Relaxed structures from a DFT study of Cd on B's site at the coherent twin boundary on (111) in BN (F-43m)

They can include metastable forms and reference structures, such as a clean host or a free molecule. Learned potentials proposed many of the starting structures, and made any amorphous part.

A guest at one site (B191CdN192, charge -1), relaxed in r2SCAN:
384
Lattice="7.6573 -4.4209 0 0 8.8419 0 0 0 33.382" pbc="T T T"
N 2.552 -0.342 1.399
N 0.981 2.381 1.399
N 4.124 2.381 1.4
N 6.318 -2.193 1.527
N 0.015 0.008 1.52
N 5.09 0.008 1.52
N 7.61 0.045 1.527
N 6.444 2.228 1.527
N 2.552 4.404 1.52
N 5.152 4.466 1.527
N 1.261 6.568 1.527
N 3.844 6.568 1.527
B 5.105 -2.948 2.048
B 7.6 -2.905 2.024
B 3.821 -0.808 2.024
B 6.353 -0.721 2.048
B 5.162 1.516 2.024
B 1.211 3.712 2.024
B 3.894 3.712 2.024
B 6.409 3.7 2.048
B 0 5.894 2.048
B 2.552 5.862 2.048
B 1.284 8.034 2.024
Cd 2.552 1.473 2.083
N 5.105 -2.947 3.634
N 1.284 -0.742 3.634
N 3.821 -0.742 3.634
N 6.372 -0.732 3.629
N 0 1.483 3.634
N 5.105 1.483 3.634
N 1.268 3.679 3.634
N 3.837 3.679 3.634
N 6.39 3.689 3.629
N 0 5.894 3.634
N 2.552 5.884 3.629
N 2.552 1.473 4.019
B 6.385 -3.68 4.148
B 5.099 -1.472 4.148
B 7.654 -1.472 4.147
B 6.377 0.741 4.148
B 5.108 2.949 4.148
B 1.275 5.152 4.148
B 3.83 5.152 4.148
B 0.006 7.37 4.148
B 2.552 7.365 4.148
B 1.275 0.736 4.234
B 3.83 0.736 4.234
B 2.552 2.949 4.234
N 5.108 -1.475 5.732
N 7.656 -1.473 5.733
N 6.384 0.735 5.732
N 5.106 2.948 5.733
N 7.654 2.945 5.732
N 1.276 5.161 5.732
N 3.829 5.161 5.732
N 6.378 5.156 5.732
N 2.552 7.367 5.733
N 1.242 0.717 5.796
N 3.863 0.717 5.796
N 2.552 2.986 5.796
B 3.831 -2.21 6.243
B 6.381 -2.213 6.243
B 6.381 2.208 6.243
B 0.002 4.422 6.243
B 5.103 4.422 6.243
B 1.274 6.632 6.243
B 2.552 -0.007 6.271
B 5.118 -0.008 6.271
B 1.27 2.214 6.271
B 3.835 2.214 6.271
B 2.552 4.436 6.271
B 7.644 4.413 6.271
N 3.83 -2.209 7.822
N 6.382 -2.212 7.822
N 2.552 -0.004 7.836
N 5.116 -0.007 7.838
N 1.273 2.212 7.836
N 3.832 2.212 7.836
N 6.38 2.209 7.822
N 0.002 4.421 7.822
N 2.552 4.434 7.838
N 5.103 4.421 7.822
N 7.646 4.414 7.838
N 1.275 6.633 7.822
B 5.105 -2.947 8.337
B 7.653 -2.95 8.346
B 3.833 -0.739 8.346
B 6.386 -0.74 8.345
B 2.552 1.473 8.346
B 5.109 1.471 8.346
B 1.276 3.688 8.345
B 3.829 3.688 8.346
B 6.376 3.681 8.345
B 0 5.894 8.337
B 2.552 5.9 8.345
B 1.272 8.103 8.346
N 5.105 -2.947 9.924
N 7.656 -2.948 9.928
N 3.83 -0.738 9.928
N 6.384 -0.739 9.927
N 2.552 1.474 9.928
N 5.106 1.473 9.928
N 1.276 3.686 9.928
N 3.829 3.686 9.928
N 6.378 3.682 9.927
N 0 5.894 9.924
N 2.552 5.898 9.927
N 1.275 8.104 9.928
B 3.829 -2.21 10.441
B 6.381 -2.211 10.441
B 2.552 -0.001 10.442
B 5.107 -0.001 10.442
B 1.276 2.211 10.441
B 3.829 2.211 10.442
B 6.381 2.21 10.441
B 0.001 4.421 10.441
B 2.552 4.423 10.442
B 5.104 4.421 10.441
B 7.656 4.42 10.442
B 1.276 6.632 10.441
N 3.829 -2.211 12.008
N 6.381 -2.211 12.008
N -0.001 0 12.008
N 2.552 0 12.008
N 5.105 0 12.008
N 1.276 2.21 12.008
N 3.829 2.21 12.008
N 6.381 2.21 12.008
N 0 4.421 12.008
N 2.552 4.421 12.008
N 5.105 4.421 12.008
N 1.276 6.631 12.008
B 6.381 -3.684 12.522
B 2.552 -1.474 12.522
B 5.105 -1.474 12.523
B 1.276 0.737 12.522
B 3.829 0.737 12.522
B 6.381 0.737 12.522
B 0 2.947 12.522
B 2.552 2.947 12.522
B 5.105 2.947 12.522
B 1.276 5.158 12.523
B 3.829 5.158 12.522
B 0 7.368 12.522
N 6.381 -3.684 14.088
N 2.552 -1.474 14.088
N 5.105 -1.474 14.088
N 1.276 0.737 14.087
N 3.829 0.737 14.087
N 6.381 0.737 14.088
N 0 2.947 14.088
N 2.552 2.947 14.087
N 5.105 2.947 14.088
N 1.276 5.158 14.088
N 3.829 5.158 14.088
N 0 7.368 14.088
B 5.105 -2.947 14.603
B 1.276 -0.737 14.603
B 3.829 -0.737 14.603
B 6.381 -0.737 14.603
B 0 1.473 14.603
B 2.552 1.473 14.603
B 5.105 1.473 14.603
B 1.276 3.684 14.603
B 3.829 3.684 14.603
B 6.381 3.684 14.603
B 0 5.894 14.603
B 2.552 5.894 14.603
N 5.105 -2.947 16.167
N 1.276 -0.737 16.167
N 3.829 -0.737 16.167
N 6.381 -0.737 16.167
N 0 1.473 16.167
N 2.552 1.473 16.166
N 5.105 1.473 16.167
N 1.276 3.684 16.167
N 3.829 3.684 16.167
N 6.381 3.684 16.167
N 0 5.894 16.167
N 2.552 5.894 16.167
B 3.829 -2.211 16.684
B 6.381 -2.211 16.684
B 0 0 16.684
B 2.552 0 16.684
B 5.105 0 16.684
B 1.276 2.21 16.684
B 3.829 2.21 16.684
B 6.381 2.21 16.684
B 0 4.421 16.684
B 2.552 4.421 16.684
B 5.105 4.421 16.684
B 1.276 6.631 16.684
N 3.829 -2.211 18.245
N 6.381 -2.211 18.245
N 0 0 18.245
N 2.552 0 18.245
N 5.105 0 18.245
N 1.276 2.21 18.245
N 3.829 2.21 18.245
N 6.381 2.21 18.245
N 0 4.421 18.245
N 2.552 4.421 18.245
N 5.105 4.421 18.245
N 1.276 6.631 18.245
B 6.381 -3.684 18.764
B 2.552 -1.474 18.764
B 5.105 -1.474 18.764
B 1.276 0.737 18.764
B 3.829 0.737 18.764
B 6.381 0.737 18.764
B 0 2.947 18.764
B 2.552 2.947 18.764
B 5.105 2.947 18.764
B 1.276 5.158 18.764
B 3.829 5.158 18.764
B 0 7.368 18.764
N 6.381 -3.684 20.323
N 2.552 -1.474 20.323
N 5.105 -1.474 20.323
N 1.276 0.737 20.323
N 3.829 0.737 20.323
N 6.381 0.737 20.323
N 0 2.947 20.323
N 2.552 2.947 20.323
N 5.105 2.947 20.323
N 1.276 5.158 20.323
N 3.829 5.158 20.323
N 0 7.368 20.323
B 5.105 -2.948 20.844
B 1.276 -0.737 20.844
B 3.829 -0.737 20.844
B 6.381 -0.737 20.844
B 0 1.473 20.844
B 2.552 1.473 20.843
B 5.105 1.473 20.844
B 1.276 3.684 20.844
B 3.829 3.684 20.844
B 6.381 3.684 20.844
B 0 5.894 20.844
B 2.552 5.894 20.844
N 5.105 -2.948 22.4
N 1.276 -0.737 22.4
N 3.829 -0.737 22.4
N 6.381 -0.737 22.4
N 0 1.473 22.4
N 2.552 1.473 22.4
N 5.105 1.473 22.4
N 1.276 3.684 22.4
N 3.829 3.684 22.4
N 6.381 3.684 22.4
N 0 5.894 22.4
N 2.552 5.894 22.4
B 3.829 -2.211 22.922
B 6.381 -2.211 22.922
B 0 0 22.922
B 2.552 0 22.922
B 5.105 0 22.922
B 1.276 2.21 22.922
B 3.829 2.21 22.922
B 6.381 2.21 22.922
B 0 4.421 22.922
B 2.552 4.421 22.922
B 5.105 4.421 22.922
B 1.276 6.631 22.922
N 3.829 -2.211 24.476
N 6.381 -2.211 24.476
N 0 0 24.476
N 2.553 0 24.476
N 5.105 0 24.476
N 1.276 2.21 24.476
N 3.829 2.21 24.476
N 6.381 2.21 24.476
N 0 4.421 24.476
N 2.553 4.421 24.476
N 5.105 4.421 24.476
N 1.276 6.631 24.476
B 6.381 -3.684 25.005
B 2.552 -1.474 25.005
B 5.105 -1.474 25.005
B 1.277 0.737 25.005
B 3.828 0.737 25.005
B 6.381 0.737 25.005
B 0 2.947 25.005
B 2.552 2.947 25.005
B 5.105 2.947 25.005
B 1.276 5.158 25.005
B 3.829 5.158 25.005
B 0 7.368 25.005
N 6.381 -3.684 26.569
N 2.553 -1.474 26.57
N 5.105 -1.474 26.569
N 1.277 0.737 26.569
N 3.828 0.737 26.569
N 6.381 0.737 26.569
N 0 2.947 26.57
N 2.553 2.946 26.569
N 5.105 2.947 26.57
N 1.276 5.157 26.569
N 3.829 5.157 26.569
N 0 7.368 26.569
B 3.829 -2.211 27.099
B 6.381 -2.211 27.099
B 0.001 0.001 27.097
B 2.552 0 27.099
B 5.104 0.001 27.097
B 1.277 2.21 27.099
B 3.828 2.21 27.099
B 6.381 2.21 27.099
B 0 4.421 27.099
B 2.552 4.419 27.097
B 5.105 4.421 27.099
B 1.276 6.631 27.099
N 6.38 -2.21 28.648
N 0.003 0.001 28.644
N 2.553 0 28.649
N 5.102 0.001 28.644
N 7.656 0 28.648
N 1.277 2.21 28.649
N 3.828 2.21 28.649
N 6.382 2.211 28.648
N 2.553 4.418 28.644
N 5.106 4.421 28.648
N 1.276 6.63 28.648
N 3.829 6.63 28.648
B 5.105 -2.947 29.177
B 1.277 -0.737 29.175
B 3.828 -0.737 29.175
B 6.375 -0.734 29.171
B 0.001 1.474 29.175
B 2.553 1.473 29.181
B 5.104 1.474 29.175
B 1.276 3.683 29.175
B 3.829 3.683 29.175
B 6.387 3.687 29.171
B 0 5.894 29.177
B 2.553 5.888 29.171
N 5.105 -2.948 30.728
N 3.827 -0.739 30.723
N 6.369 -0.73 30.714
N -0.001 1.476 30.723
N 2.552 1.473 30.733
N 5.106 1.476 30.723
N 1.273 3.683 30.723
N 3.832 3.683 30.723
N 6.393 3.691 30.714
N 0 5.894 30.728
N 2.552 5.88 30.714
N 1.278 8.103 30.723
B 7.638 -1.463 31.237
B 5.124 2.958 31.237
B 2.552 7.346 31.237
B 6.387 -3.679 31.254
B 5.098 -1.472 31.254
B 1.277 0.737 31.263
B 3.828 0.737 31.263
B 6.375 0.742 31.254
B 2.552 2.947 31.263
B 1.275 5.15 31.254
B 3.83 5.15 31.254
B 0.007 7.37 31.254
N 6.388 -3.673 32.809
N 5.092 -1.473 32.809
N 7.615 -1.45 32.759
N 1.272 0.734 32.815
N 3.833 0.734 32.815
N 6.374 0.748 32.809
N 2.552 2.952 32.815
N 5.147 2.971 32.759
N 1.27 5.146 32.809
N 3.835 5.146 32.809
N 2.552 7.32 32.759
N 0.013 7.368 32.809
B 6.361 -2.197 33.333
B 2.552 -0.071 33.318
B 0.009 0.005 33.344
B 5.096 0.005 33.344
B 7.636 0.01 33.333
B 1.215 2.246 33.318
B 3.89 2.246 33.318
B 6.401 2.224 33.333
B 2.552 4.41 33.344
B 5.126 4.431 33.333
B 1.278 6.607 33.333
B 3.827 6.607 33.333

A guest at one site (B191CdN192, charge -1), relaxed in r2SCAN:
384
Lattice="7.6573 -4.4209 0 0 8.8419 0 0 0 33.382" pbc="T T T"
Cd 0 0 0
N 3.82 -2.205 1.544
N 6.373 -2.215 1.55
N 2.553 0.01 1.55
N 5.105 0 1.55
N 1.285 2.206 1.55
N 3.838 2.216 1.544
N 6.389 2.206 1.55
N 0 4.41 1.544
N 2.553 4.421 1.55
N 5.105 4.431 1.55
N 1.268 6.627 1.55
N 0 0 1.935
B 5.102 -2.945 2.063
B 1.278 -0.737 2.15
B 3.825 -0.732 2.064
B 6.38 -0.743 2.064
B 0 1.476 2.149
B 2.556 1.476 2.063
B 5.111 1.475 2.064
B 1.278 3.678 2.064
B 3.833 3.689 2.064
B 6.38 3.684 2.149
B 0 5.891 2.063
B 2.547 5.896 2.064
N 5.104 -2.946 3.648
N 3.832 -0.738 3.648
N 6.381 -0.733 3.648
N 2.554 1.475 3.648
N 5.102 1.472 3.648
N 1.276 3.688 3.648
N 3.826 3.683 3.648
N 0 5.893 3.648
N 2.556 5.893 3.648
N 1.311 -0.756 3.712
N 0 1.513 3.712
N 6.347 3.665 3.712
B 6.375 -3.68 4.187
B 2.566 -1.481 4.187
B 5.107 -1.472 4.158
B 1.283 0.741 4.187
B 3.829 0.735 4.158
B 6.379 0.738 4.159
B 2.551 2.949 4.158
B 5.091 2.94 4.187
B 0 2.963 4.187
B 1.278 5.159 4.159
B 3.829 5.156 4.158
B 0 7.361 4.187
N 5.107 -1.473 5.738
N 3.828 0.735 5.738
N 6.38 0.739 5.738
N 2.551 2.948 5.738
N 1.278 5.16 5.738
N 3.83 5.156 5.738
N 6.378 -3.682 5.753
N 2.564 -1.48 5.754
N 1.28 0.739 5.753
N 5.094 2.941 5.754
N 0 2.961 5.754
N 0 7.364 5.753
B 5.105 0 6.249
B 2.553 4.421 6.249
B 3.834 -2.213 6.256
B 6.381 -2.206 6.257
B 0 0 6.258
B 2.557 -0.002 6.257
B 1.277 2.215 6.257
B 3.824 2.208 6.256
B 6.378 2.209 6.257
B 0 4.427 6.256
B 5.101 4.419 6.257
B 1.28 6.629 6.257
N 3.832 -2.212 7.826
N 6.381 -2.208 7.826
N 0 0 7.826
N 2.554 0 7.826
N 5.105 0 7.822
N 1.277 2.213 7.826
N 3.825 2.209 7.826
N 6.38 2.21 7.826
N 0 4.425 7.826
N 2.553 4.421 7.822
N 5.104 4.421 7.826
N 1.278 6.631 7.826
B 5.106 -2.947 8.343
B 1.277 -0.737 8.342
B 3.83 -0.737 8.341
B 6.381 -0.735 8.341
B 0 1.475 8.342
B 2.552 1.474 8.343
B 5.104 1.473 8.341
B 1.276 3.686 8.341
B 3.827 3.684 8.341
B 6.38 3.684 8.342
B 0 5.896 8.343
B 2.554 5.894 8.341
N 5.106 -2.947 9.923
N 1.277 -0.737 9.922
N 3.829 -0.737 9.922
N 6.381 -0.736 9.922
N 0 1.474 9.922
N 2.552 1.474 9.923
N 5.105 1.474 9.922
N 1.276 3.685 9.922
N 3.828 3.684 9.922
N 6.381 3.684 9.922
N 0 5.896 9.923
N 2.553 5.895 9.922
B 3.829 -2.21 10.439
B 6.381 -2.21 10.439
B 0 0 10.439
B 2.553 0 10.439
B 5.105 0 10.439
B 1.276 2.211 10.439
B 3.828 2.211 10.439
B 6.381 2.211 10.439
B 0 4.422 10.439
B 2.553 4.421 10.439
B 5.105 4.421 10.439
B 1.277 6.632 10.439
N 3.829 -2.21 12.003
N 6.381 -2.21 12.003
N 0 0.001 12.003
N 2.553 0 12.003
N 5.105 0.001 12.003
N 1.276 2.211 12.003
N 3.829 2.211 12.003
N 6.381 2.211 12.003
N 0 4.422 12.003
N 2.553 4.422 12.003
N 5.105 4.421 12.003
N 1.277 6.632 12.003
B 6.381 -3.684 12.519
B 2.553 -1.473 12.519
B 5.105 -1.473 12.519
B 1.276 0.737 12.519
B 3.829 0.737 12.519
B 6.381 0.737 12.519
B 0 2.948 12.519
B 2.553 2.948 12.519
B 5.105 2.948 12.519
B 1.276 5.158 12.519
B 3.829 5.158 12.519
B 0 7.369 12.519
N 6.381 -3.683 14.082
N 2.553 -1.473 14.082
N 5.105 -1.473 14.082
N 1.276 0.737 14.082
N 3.829 0.737 14.082
N 6.381 0.738 14.082
N 0 2.948 14.082
N 2.553 2.948 14.082
N 5.105 2.948 14.082
N 1.276 5.158 14.082
N 3.829 5.158 14.082
N 0 7.369 14.082
B 5.105 -2.947 14.6
B 1.276 -0.736 14.599
B 3.829 -0.736 14.6
B 6.381 -0.736 14.6
B 0 1.474 14.599
B 2.553 1.474 14.6
B 5.105 1.474 14.6
B 1.276 3.685 14.6
B 3.829 3.685 14.6
B 6.381 3.685 14.599
B 0 5.895 14.6
B 2.553 5.895 14.6
N 5.105 -2.947 16.16
N 1.276 -0.736 16.16
N 3.829 -0.736 16.16
N 6.381 -0.736 16.16
N 0 1.474 16.16
N 2.553 1.474 16.16
N 5.105 1.474 16.16
N 1.276 3.685 16.16
N 3.829 3.685 16.16
N 6.381 3.685 16.16
N 0 5.895 16.16
N 2.553 5.895 16.16
B 3.829 -2.21 16.68
B 6.381 -2.21 16.68
B 0 0.001 16.68
B 2.553 0.001 16.68
B 5.105 0.001 16.68
B 1.276 2.211 16.68
B 3.829 2.211 16.68
B 6.381 2.211 16.68
B 0 4.422 16.68
B 2.553 4.422 16.68
B 5.105 4.422 16.68
B 1.276 6.632 16.68
N 3.829 -2.21 18.238
N 6.381 -2.21 18.238
N 0 0.001 18.238
N 2.553 0.001 18.238
N 5.105 0.001 18.238
N 1.276 2.211 18.238
N 3.829 2.211 18.238
N 6.381 2.211 18.238
N 0 4.422 18.238
N 2.553 4.422 18.238
N 5.105 4.422 18.238
N 1.276 6.632 18.238
B 6.381 -3.684 18.759
B 2.553 -1.473 18.759
B 5.105 -1.473 18.759
B 1.276 0.737 18.759
B 3.829 0.737 18.759
B 6.381 0.737 18.759
B 0 2.948 18.759
B 2.553 2.948 18.759
B 5.105 2.948 18.759
B 1.276 5.158 18.759
B 3.829 5.158 18.759
B 0 7.369 18.759
N 6.381 -3.684 20.316
N 2.553 -1.473 20.316
N 5.105 -1.473 20.316
N 1.276 0.737 20.316
N 3.829 0.737 20.316
N 6.381 0.737 20.316
N 0 2.948 20.316
N 2.553 2.948 20.316
N 5.105 2.948 20.316
N 1.276 5.158 20.316
N 3.829 5.158 20.316
N 0 7.369 20.316
B 5.105 -2.947 20.838
B 1.276 -0.736 20.838
B 3.829 -0.736 20.838
B 6.381 -0.736 20.838
B 0 1.474 20.838
B 2.553 1.474 20.838
B 5.105 1.474 20.838
B 1.276 3.685 20.838
B 3.829 3.685 20.838
B 6.381 3.685 20.838
B 0 5.895 20.838
B 2.553 5.895 20.838
N 5.105 -2.947 22.392
N 1.276 -0.736 22.393
N 3.829 -0.736 22.392
N 6.381 -0.737 22.392
N 0 1.474 22.393
N 2.553 1.474 22.392
N 5.105 1.474 22.392
N 1.277 3.684 22.392
N 3.829 3.685 22.392
N 6.381 3.685 22.393
N 0 5.895 22.392
N 2.553 5.895 22.392
B 3.829 -2.21 22.916
B 6.381 -2.21 22.916
B 0 0 22.917
B 2.553 0.001 22.916
B 5.105 0 22.916
B 1.277 2.211 22.916
B 3.829 2.211 22.916
B 6.382 2.211 22.916
B 0 4.421 22.916
B 2.553 4.421 22.916
B 5.105 4.422 22.916
B 1.276 6.632 22.916
N 3.829 -2.21 24.468
N 6.381 -2.211 24.468
N 0 0 24.469
N 2.553 0.001 24.468
N 5.105 0 24.468
N 1.277 2.21 24.468
N 3.829 2.211 24.468
N 6.382 2.211 24.468
N 0 4.421 24.468
N 2.553 4.421 24.468
N 5.105 4.422 24.468
N 1.276 6.632 24.468
B 6.382 -3.684 24.999
B 2.551 -1.473 24.997
B 5.105 -1.473 24.999
B 1.276 0.737 24.999
B 3.829 0.737 24.999
B 6.381 0.737 24.999
B 0 2.946 24.997
B 2.553 2.948 24.999
B 5.106 2.948 24.997
B 1.277 5.158 24.999
B 3.829 5.158 24.999
B 0 7.369 24.999
N 6.382 -3.684 26.563
N 2.55 -1.472 26.558
N 5.104 -1.473 26.562
N 1.276 0.737 26.563
N 3.83 0.738 26.562
N 6.381 0.736 26.562
N 0 2.945 26.558
N 2.554 2.948 26.562
N 5.108 2.949 26.558
N 1.276 5.157 26.562
N 3.828 5.159 26.562
N 0 7.369 26.563
B 3.823 -2.207 27.088
B 6.381 -2.211 27.092
B 0 0 27.097
B 2.552 0.001 27.092
B 5.105 0 27.093
B 1.276 2.21 27.092
B 3.835 2.214 27.088
B 6.382 2.211 27.092
B 0 4.414 27.088
B 2.553 4.421 27.093
B 5.106 4.421 27.092
B 1.276 6.632 27.092
N 3.817 -2.203 28.63
N 6.379 -2.211 28.639
N 0 0 28.649
N 2.553 0.003 28.639
N 5.105 0 28.644
N 1.279 2.21 28.639
N 3.841 2.218 28.63
N 6.383 2.209 28.639
N 0 4.407 28.63
N 2.553 4.421 28.644
N 5.104 4.424 28.639
N 1.274 6.63 28.639
B 5.086 -2.936 29.153
B 1.276 -0.736 29.179
B 3.823 -0.731 29.17
B 6.38 -0.744 29.17
B 0 1.473 29.179
B 2.572 1.485 29.153
B 5.113 1.476 29.17
B 1.278 3.677 29.17
B 3.835 3.69 29.17
B 6.382 3.685 29.179
B 0 5.873 29.153
B 2.545 5.897 29.17
N 5.063 -2.923 30.675
N 1.281 -0.739 30.731
N 3.822 -0.725 30.725
N 6.375 -0.748 30.725
N 0 1.479 30.731
N 2.595 1.498 30.675
N 5.118 1.474 30.725
N 1.283 3.673 30.725
N 3.836 3.695 30.725
N 6.377 3.682 30.731
N 0 5.846 30.675
N 2.54 5.895 30.725
B 6.32 -3.648 31.234
B 5.084 -1.463 31.249
B 6.383 0.713 31.249
B 1.338 0.773 31.234
B 3.849 0.75 31.249
B 2.574 2.958 31.249
B 1.275 5.134 31.249
B 3.809 5.171 31.249
B 0 7.297 31.234
B 2.544 -1.468 31.26
B 0 2.937 31.26
B 5.114 2.953 31.26
N 6.086 -3.513 32.697
N 1.572 0.908 32.697
N 0 7.027 32.697
N 2.538 -1.465 32.818
N 5.058 -1.428 32.825
N 6.366 0.674 32.824
N 3.892 0.755 32.824
N 0 2.931 32.818
N 2.6 2.993 32.825
N 5.12 2.956 32.818
N 1.292 5.095 32.824
N 3.766 5.176 32.824
B 3.801 -2.194 33.346
B 6.316 -2.182 33.322
B 2.61 0.043 33.322
B 5.105 0 33.345
B 6.389 2.14 33.322
B 1.342 2.239 33.322
B 3.857 2.227 33.346
B 0 4.389 33.346
B 2.553 4.421 33.345
B 5.048 4.463 33.322
B 1.269 6.561 33.322
